Relaxed crystal structures

SmHg (Pm-3m), relaxed in PBE:
{"group": "Pm-3m", "cell": {"a": 3.792}, "sites": [["Sm", "1a", 0, 0, 0], ["Hg", "1b", 0.5, 0.5, 0.5]]}

CaHg (Pm-3m), relaxed in PBE:
{"group": "Pm-3m", "cell": {"a": 3.8}, "sites": [["Ca", "1a", 0, 0, 0], ["Hg", "1b", 0.5, 0.5, 0.5]]}

LaBr (Pm-3m), relaxed in PBE:
{"group": "Pm-3m", "cell": {"a": 3.792}, "sites": [["La", "1a", 0, 0, 0], ["Br", "1b", 0.5, 0.5, 0.5]]}

GdTe (Pm-3m), relaxed in PBE:
{"group": "Pm-3m", "cell": {"a": 3.823}, "sites": [["Gd", "1a", 0, 0, 0], ["Te", "1b", 0.5, 0.5, 0.5]]}

TbTe (Pm-3m), relaxed in PBE:
{"group": "Pm-3m", "cell": {"a": 3.793}, "sites": [["Tb", "1a", 0, 0, 0], ["Te", "1b", 0.5, 0.5, 0.5]]}

TbTe (Fm-3m), relaxed in PBE:
{"group": "Fm-3m", "cell": {"a": 6.182}, "sites": [["Tb", "4a", 0, 0, 0], ["Te", "4b", 0.5, 0.5, 0.5]]}

LaAu (Pm-3m), relaxed in PBE:
{"group": "Pm-3m", "cell": {"a": 3.787}, "sites": [["La", "1a", 0, 0, 0], ["Au", "1b", 0.5, 0.5, 0.5]]}
